Relaxed structures from a DFT study of O on C's site at the Si core of the 30° Shockley partial in SiC (F-43m)

They can include metastable forms and reference structures, such as a clean host or a free molecule. Learned potentials proposed many of the starting structures, and made any amorphous part.

The defect in the perfect supercell (C287OSi288, charge +1, net moment 1 μB), relaxed in r2SCAN:
576
Lattice="16.0065 -15.0911 0 16.0065 15.0911 0 0 0 12.3218" pbc="T T T"
C 16.006 -13.205 0
Si 17.787 -12.575 0
C 12.45 -10.691 0
C 17.785 -10.689 0
Si 14.229 -10.06 0.001
Si 19.564 -10.061 0.001
C 8.893 -8.176 0
C 14.229 -8.175 0
C 19.565 -8.174 0
Si 10.671 -7.545 0
Si 16.007 -7.545 0.001
Si 21.34 -7.548 0.003
C 10.672 -5.66 0
C 16.008 -5.659 0
C 21.345 -5.658 0
Si 7.115 -5.031 0.001
Si 12.45 -5.03 0.001
Si 17.784 -5.03 0
Si 23.114 -5.038 0.008
C 7.114 -3.145 0.001
C 12.45 -3.144 0
C 17.787 -3.144 0
C 28.44 -3.148 -0.001
Si 3.559 -2.515 0.001
Si 8.893 -2.516 0.001
Si 14.228 -2.515 0
Si 19.56 -2.513 0
C 3.557 -0.629 0
C 8.893 -0.629 0.001
C 14.228 -0.629 0.001
C 19.564 -0.629 0
C 30.233 -0.629 0.001
Si 0.005 0.003 0.002
Si 5.337 -0.001 0.001
Si 10.671 -0.001 0
Si 16.005 0 0.001
Si 21.336 0.005 0.002
Si 26.682 0.009 0.008
C 5.336 1.886 0.001
C 10.671 1.886 0
C 16.006 1.887 0.001
C 21.342 1.886 0
C 26.678 1.883 0
Si 7.114 2.513 0
Si 12.449 2.513 0.001
Si 17.784 2.516 0.001
Si 23.117 2.518 0
Si 28.458 2.518 0.003
C 7.114 4.402 0
C 12.449 4.403 0.001
C 17.785 4.402 0.001
C 23.121 4.4 0
Si 8.892 5.025 0.002
Si 14.229 5.028 0
Si 19.563 5.031 0.001
Si 24.899 5.031 0.001
C 8.892 6.918 0.001
C 14.228 6.917 0.001
C 19.564 6.917 0.001
Si 16.009 7.544 0.001
Si 21.343 7.545 0.001
C 16.006 9.432 0.001
C 21.342 9.431 0.001
Si 12.459 10.054 0.002
Si 17.788 10.06 0.001
C 17.784 11.947 0.001
Si 24.839 -2.472 0.104
Si 15.12 -12.574 1.541
C 15.118 -10.69 1.541
C 20.453 -10.69 1.541
Si 11.561 -10.06 1.541
Si 16.897 -10.06 1.541
C 11.561 -8.175 1.541
C 16.897 -8.174 1.54
C 22.231 -8.175 1.541
Si 8.004 -7.546 1.541
Si 13.339 -7.545 1.541
Si 18.674 -7.546 1.541
C 8.004 -5.66 1.541
C 13.34 -5.66 1.54
C 18.676 -5.659 1.54
C 24.01 -5.659 1.541
Si 9.782 -5.031 1.541
Si 15.117 -5.03 1.541
Si 20.451 -5.033 1.542
Si 25.784 -5.038 1.55
C 4.446 -3.145 1.541
C 9.782 -3.145 1.541
C 15.118 -3.144 1.54
C 20.457 -3.145 1.538
C 25.794 -3.148 1.528
Si 6.225 -2.516 1.541
Si 11.56 -2.516 1.541
Si 16.895 -2.515 1.541
Si 27.573 -2.509 1.55
C 0.889 -0.629 1.541
C 6.225 -0.629 1.541
C 11.56 -0.629 1.541
C 16.896 -0.629 1.541
C 22.232 -0.629 1.539
C 27.567 -0.629 1.541
Si 2.67 0 1.541
Si 8.004 -0.001 1.541
Si 13.338 0 1.541
Si 18.672 0.001 1.541
Si 29.351 0.005 1.544
C 2.668 1.886 1.541
C 8.003 1.886 1.541
C 13.339 1.887 1.541
C 18.674 1.886 1.541
C 24.012 1.883 1.538
C 29.346 1.887 1.541
Si 4.447 2.514 1.541
Si 9.782 2.513 1.541
Si 15.117 2.515 1.541
Si 20.451 2.516 1.541
Si 25.79 2.518 1.543
C 9.782 4.402 1.541
C 15.117 4.402 1.541
C 20.453 4.401 1.541
C 25.789 4.4 1.54
Si 6.224 5.027 1.541
Si 11.56 5.027 1.54
Si 16.896 5.03 1.541
Si 22.231 5.031 1.541
C 11.559 6.922 1.539
C 16.895 6.917 1.541
C 22.232 6.916 1.541
Si 8 7.539 1.544
Si 13.342 7.543 1.54
Si 18.675 7.545 1.541
C 13.337 9.433 1.54
C 18.674 9.432 1.541
Si 15.12 10.059 1.54
Si 20.454 10.06 1.541
C 15.112 11.947 1.54
Si 16.898 12.577 1.54
Si 22.227 -2.51 1.55
Si 24.003 0.002 1.55
C 16.007 -13.205 3.081
Si 17.786 -12.576 3.081
C 12.45 -10.689 3.081
C 17.785 -10.69 3.081
Si 14.229 -10.059 3.081
Si 19.563 -10.062 3.081
C 8.893 -8.176 3.081
C 14.229 -8.174 3.081
C 19.564 -8.175 3.081
Si 10.672 -7.545 3.081
Si 16.007 -7.545 3.081
Si 21.34 -7.548 3.081
C 10.672 -5.66 3.081
C 16.008 -5.659 3.081
C 21.342 -5.66 3.081
Si 7.115 -5.031 3.081
Si 12.45 -5.03 3.081
Si 17.784 -5.031 3.081
Si 23.116 -5.034 3.085
C 7.114 -3.145 3.081
C 12.45 -3.144 3.081
C 17.787 -3.144 3.08
C 23.122 -3.146 3.081
C 28.454 -3.143 3.08
Si 3.558 -2.515 3.081
Si 8.893 -2.516 3.081
Si 14.228 -2.515 3.081
Si 19.562 -2.514 3.082
Si 24.89 -2.509 3.088
C 3.557 -0.629 3.081
C 8.892 -0.629 3.081
C 14.228 -0.628 3.081
C 19.564 -0.629 3.081
C 24.901 -0.629 3.081
C 30.235 -0.629 3.081
Si 0.003 0.002 3.081
Si 5.336 -0.001 3.081
Si 10.671 -0.001 3.081
Si 16.006 0 3.081
Si 21.338 0.003 3.083
Si 26.679 0.006 3.085
C 5.335 1.886 3.081
C 10.671 1.887 3.081
C 16.006 1.887 3.081
C 21.343 1.886 3.081
C 26.679 1.887 3.081
Si 7.114 2.513 3.081
Si 12.449 2.514 3.081
Si 17.784 2.516 3.081
Si 23.119 2.517 3.082
Si 28.458 2.518 3.081
C 7.114 4.401 3.081
C 12.448 4.404 3.08
C 17.785 4.402 3.081
C 23.122 4.4 3.08
Si 8.891 5.027 3.081
Si 14.228 5.03 3.081
Si 19.563 5.031 3.081
Si 24.899 5.031 3.081
C 8.892 6.917 3.081
C 14.227 6.918 3.081
C 19.563 6.916 3.081
Si 10.669 7.543 3.083
Si 16.007 7.545 3.081
Si 21.343 7.545 3.081
C 10.67 9.434 3.08
C 16.005 9.433 3.081
C 21.342 9.431 3.081
Si 12.449 10.061 3.08
Si 17.786 10.061 3.081
C 17.783 11.947 3.081
Si 14.23 12.579 3.083
Si 15.119 -12.574 4.621
C 15.118 -10.689 4.621
C 20.453 -10.69 4.621
Si 11.562 -10.059 4.621
Si 16.897 -10.06 4.621
C 11.561 -8.175 4.621
C 16.896 -8.174 4.621
C 22.231 -8.175 4.621
Si 8.004 -7.546 4.621
Si 13.339 -7.545 4.621
Si 18.673 -7.547 4.621
C 8.004 -5.66 4.621
C 13.34 -5.659 4.621
C 18.675 -5.659 4.621
C 24.01 -5.66 4.621
Si 9.782 -5.031 4.621
Si 15.118 -5.03 4.621
Si 20.451 -5.031 4.621
Si 25.785 -5.035 4.621
C 4.445 -3.145 4.621
C 9.782 -3.145 4.621
C 15.119 -3.144 4.621
C 20.454 -3.144 4.621
C 25.79 -3.145 4.621
Si 6.225 -2.516 4.621
Si 11.561 -2.516 4.621
Si 16.896 -2.515 4.621
Si 22.226 -2.515 4.621
Si 27.57 -2.511 4.621
C 0.889 -0.629 4.621
C 6.224 -0.629 4.621
C 11.56 -0.629 4.621
C 16.896 -0.629 4.621
C 22.233 -0.63 4.621
C 27.568 -0.628 4.621
Si 2.669 0 4.621
Si 8.004 -0.001 4.621
Si 13.338 0 4.621
Si 18.672 0 4.621
Si 24.008 0.005 4.622
Si 29.348 0.003 4.621
C 2.668 1.886 4.621
C 8.003 1.886 4.621
C 13.338 1.888 4.621
C 18.675 1.886 4.621
C 24.011 1.886 4.621
C 29.346 1.887 4.621
Si 4.447 2.514 4.621
Si 9.781 2.513 4.621
Si 15.117 2.515 4.621
Si 20.452 2.517 4.621
Si 25.789 2.518 4.621
C 9.781 4.402 4.621
C 15.117 4.403 4.621
C 20.453 4.401 4.621
C 25.789 4.401 4.621
Si 6.224 5.028 4.621
Si 11.56 5.029 4.621
Si 16.896 5.03 4.621
Si 22.231 5.03 4.621
C 11.559 6.919 4.621
C 16.895 6.917 4.621
C 22.232 6.915 4.621
Si 8.002 7.542 4.621
Si 13.339 7.545 4.621
Si 18.675 7.545 4.621
C 13.336 9.434 4.621
C 18.673 9.432 4.621
Si 15.118 10.061 4.621
Si 20.453 10.06 4.621
C 15.115 11.947 4.621
Si 16.897 12.576 4.621
C 16.007 -13.205 6.161
Si 17.786 -12.576 6.161
C 12.45 -10.689 6.161
C 17.785 -10.69 6.161
Si 14.229 -10.059 6.161
Si 19.563 -10.062 6.161
C 8.893 -8.175 6.162
C 14.229 -8.174 6.161
C 19.564 -8.175 6.161
Si 10.672 -7.545 6.161
Si 16.007 -7.545 6.161
Si 21.34 -7.548 6.161
C 10.672 -5.66 6.161
C 16.008 -5.659 6.161
C 21.342 -5.66 6.161
Si 7.115 -5.031 6.161
Si 12.45 -5.03 6.161
Si 17.784 -5.031 6.161
Si 23.116 -5.034 6.157
C 7.114 -3.145 6.161
C 12.45 -3.144 6.161
C 17.787 -3.144 6.162
C 23.122 -3.146 6.162
C 28.454 -3.143 6.162
Si 3.558 -2.515 6.162
Si 8.893 -2.516 6.161
Si 14.228 -2.515 6.161
Si 19.562 -2.514 6.16
Si 24.891 -2.509 6.155
C 3.557 -0.629 6.161
C 8.892 -0.629 6.161
C 14.228 -0.628 6.161
C 19.564 -0.629 6.162
C 24.901 -0.629 6.162
C 30.235 -0.628 6.161
Si 0.003 0.002 6.161
Si 5.336 -0.001 6.161
Si 10.671 -0.001 6.161
Si 16.005 0 6.161
Si 21.338 0.003 6.16
Si 26.679 0.006 6.157
C 5.335 1.886 6.161
C 10.671 1.887 6.161
C 16.006 1.887 6.161
C 21.343 1.886 6.162
C 26.679 1.886 6.161
Si 7.114 2.513 6.161
Si 12.449 2.515 6.162
Si 17.784 2.516 6.161
Si 23.119 2.516 6.161
Si 28.458 2.518 6.161
C 7.114 4.401 6.161
C 12.449 4.404 6.162
C 17.785 4.402 6.161
C 23.122 4.399 6.162
Si 8.891 5.027 6.161
Si 14.228 5.03 6.161
Si 19.563 5.031 6.161
Si 24.9 5.031 6.161
C 8.892 6.917 6.161
C 14.227 6.918 6.161
C 19.564 6.916 6.161
Si 10.669 7.543 6.159
Si 16.007 7.545 6.162
Si 21.343 7.545 6.161
C 10.67 9.434 6.162
C 16.004 9.433 6.161
C 21.342 9.431 6.161
Si 12.449 10.061 6.162
Si 17.786 10.061 6.161
C 17.783 11.947 6.162
Si 14.23 12.579 6.159
Si 15.12 -12.574 7.701
C 15.118 -10.69 7.702
C 20.453 -10.69 7.702
Si 11.561 -10.06 7.701
Si 16.897 -10.06 7.701
C 11.561 -8.175 7.702
C 16.897 -8.174 7.702
C 22.231 -8.175 7.701
Si 8.004 -7.546 7.702
Si 13.339 -7.545 7.702
Si 18.674 -7.546 7.701
C 8.004 -5.66 7.702
C 13.34 -5.66 7.702
C 18.676 -5.659 7.702
C 24.01 -5.659 7.702
Si 9.782 -5.031 7.702
Si 15.117 -5.03 7.702
Si 20.451 -5.033 7.7
Si 25.784 -5.038 7.693
C 4.446 -3.145 7.702
C 9.782 -3.145 7.702
C 15.118 -3.144 7.702
C 20.457 -3.145 7.705
C 25.794 -3.148 7.714
Si 6.226 -2.516 7.702
Si 11.56 -2.516 7.702
Si 16.895 -2.515 7.702
Si 22.227 -2.51 7.692
Si 27.572 -2.509 7.693
C 0.889 -0.629 7.702
C 6.225 -0.629 7.702
C 11.56 -0.629 7.702
C 16.896 -0.629 7.702
C 22.232 -0.629 7.703
C 27.567 -0.629 7.702
Si 2.67 0 7.702
Si 8.004 -0.001 7.702
Si 13.338 0 7.702
Si 18.672 0.001 7.701
Si 24.004 0.002 7.692
Si 29.351 0.005 7.698
C 2.668 1.886 7.702
C 8.003 1.886 7.702
C 13.339 1.887 7.701
C 18.674 1.886 7.702
C 24.012 1.882 7.705
C 29.346 1.886 7.702
Si 4.447 2.514 7.701
Si 9.782 2.513 7.702
Si 15.117 2.515 7.701
Si 20.451 2.516 7.701
Si 25.79 2.518 7.7
C 9.782 4.402 7.702
C 15.117 4.402 7.701
C 20.453 4.401 7.702
C 25.789 4.4 7.702
Si 6.224 5.028 7.701
Si 11.56 5.027 7.702
Si 16.896 5.03 7.701
Si 22.231 5.031 7.702
C 11.559 6.922 7.703
C 16.895 6.917 7.701
C 22.232 6.916 7.702
Si 8 7.539 7.698
Si 13.341 7.543 7.702
Si 18.675 7.545 7.701
C 13.337 9.433 7.703
C 18.674 9.432 7.701
Si 15.12 10.059 7.702
Si 20.454 10.06 7.701
C 15.112 11.947 7.703
Si 16.898 12.577 7.702
Si 24.839 -2.474 9.14
C 16.006 -13.205 9.242
Si 17.787 -12.575 9.242
C 12.45 -10.691 9.242
C 17.786 -10.689 9.242
Si 14.229 -10.06 9.242
Si 19.564 -10.061 9.242
C 8.893 -8.176 9.242
C 14.229 -8.175 9.242
C 19.565 -8.174 9.242
Si 10.672 -7.545 9.242
Si 16.007 -7.545 9.242
Si 21.34 -7.548 9.239
C 10.672 -5.66 9.242
C 16.008 -5.659 9.242
C 21.345 -5.658 9.242
Si 7.115 -5.031 9.242
Si 12.45 -5.031 9.242
Si 17.784 -5.03 9.242
Si 23.114 -5.038 9.235
C 7.114 -3.145 9.242
C 12.45 -3.144 9.242
C 17.787 -3.144 9.242
C 28.44 -3.148 9.244
Si 3.559 -2.515 9.242
Si 8.893 -2.516 9.242
Si 14.228 -2.515 9.242
Si 19.56 -2.513 9.242
C 3.557 -0.629 9.242
C 8.893 -0.629 9.242
C 14.228 -0.629 9.242
C 19.564 -0.629 9.242
C 30.233 -0.629 9.241
Si 0.005 0.003 9.241
Si 5.337 -0.001 9.242
Si 10.671 -0.001 9.242
Si 16.005 0 9.242
Si 21.336 0.005 9.241
Si 26.683 0.009 9.235
C 5.336 1.886 9.242
C 10.671 1.886 9.242
C 16.006 1.887 9.242
C 21.342 1.886 9.242
C 26.678 1.883 9.242
Si 7.114 2.513 9.242
Si 12.449 2.513 9.242
Si 17.784 2.516 9.242
Si 23.117 2.518 9.242
Si 28.458 2.518 9.24
C 7.114 4.402 9.242
C 12.449 4.403 9.242
C 17.785 4.402 9.242
C 23.121 4.4 9.242
Si 8.892 5.025 9.241
Si 14.229 5.028 9.242
Si 19.563 5.031 9.242
Si 24.899 5.031 9.242
C 8.892 6.918 9.241
C 14.228 6.917 9.242
C 19.564 6.917 9.242
Si 10.669 7.533 9.244
Si 16.009 7.544 9.241
Si 21.343 7.545 9.242
C 10.67 9.448 9.243
C 16.006 9.432 9.242
C 21.342 9.431 9.242
Si 12.459 10.054 9.24
Si 17.787 10.06 9.242
C 17.784 11.947 9.242
Si 14.239 12.582 9.244
C 23.13 -3.149 9.254
C 24.907 -0.637 9.254
Si 15.12 -12.575 10.782
C 15.117 -10.691 10.782
C 20.454 -10.688 10.782
Si 11.561 -10.06 10.782
Si 16.897 -10.061 10.782
C 11.561 -8.176 10.782
C 16.897 -8.175 10.782
C 22.233 -8.17 10.782
Si 8.004 -7.546 10.782
Si 13.339 -7.546 10.782
Si 18.674 -7.546 10.782
C 8.003 -5.66 10.782
C 13.34 -5.66 10.782
C 18.677 -5.659 10.782
C 24.012 -5.643 10.782
Si 25.788 -5.156 10.781
Si 9.782 -5.031 10.782
Si 15.117 -5.03 10.782
Si 20.453 -5.031 10.782
C 4.446 -3.145 10.782
C 9.782 -3.145 10.782
C 15.118 -3.144 10.782
C 20.456 -3.144 10.782
O 25.788 -3.144 10.78
Si 6.226 -2.516 10.782
Si 11.56 -2.516 10.782
Si 16.895 -2.515 10.782
Si 22.22 -2.509 10.782
Si 27.685 -2.474 10.783
C 0.889 -0.629 10.782
C 6.225 -0.629 10.782
C 11.56 -0.629 10.782
C 16.896 -0.629 10.782
C 22.232 -0.629 10.782
C 27.553 -0.637 10.782
Si 2.67 0 10.782
Si 8.004 -0.001 10.782
Si 13.338 -0.001 10.782
Si 18.671 0.001 10.782
Si 24.001 0.008 10.782
Si 29.358 0.002 10.782
C 2.668 1.887 10.782
C 8.003 1.886 10.782
C 13.339 1.887 10.782
C 18.674 1.886 10.782
C 24.011 1.883 10.782
C 29.342 1.883 10.782
Si 4.448 2.515 10.782
Si 9.782 2.512 10.782
Si 15.117 2.514 10.782
Si 20.451 2.517 10.782
Si 25.789 2.515 10.782
C 9.782 4.402 10.782
C 15.117 4.402 10.782
C 20.453 4.401 10.782
C 25.789 4.398 10.782
Si 6.225 5.027 10.782
Si 11.562 5.025 10.782
Si 16.896 5.03 10.782
Si 22.231 5.031 10.782
C 11.561 6.919 10.782
C 16.896 6.917 10.782
C 22.232 6.916 10.782
Si 8.005 7.533 10.782
Si 13.344 7.54 10.782
Si 18.676 7.545 10.782
C 13.338 9.432 10.782
C 18.674 9.431 10.782
Si 15.124 10.058 10.782
Si 20.454 10.06 10.782
C 15.116 11.946 10.782
Si 16.901 12.576 10.782
C 23.13 -3.149 12.31
C 24.907 -0.636 12.31
Si 10.669 7.533 12.32
C 10.669 9.448 12.321
Si 14.24 12.582 12.32
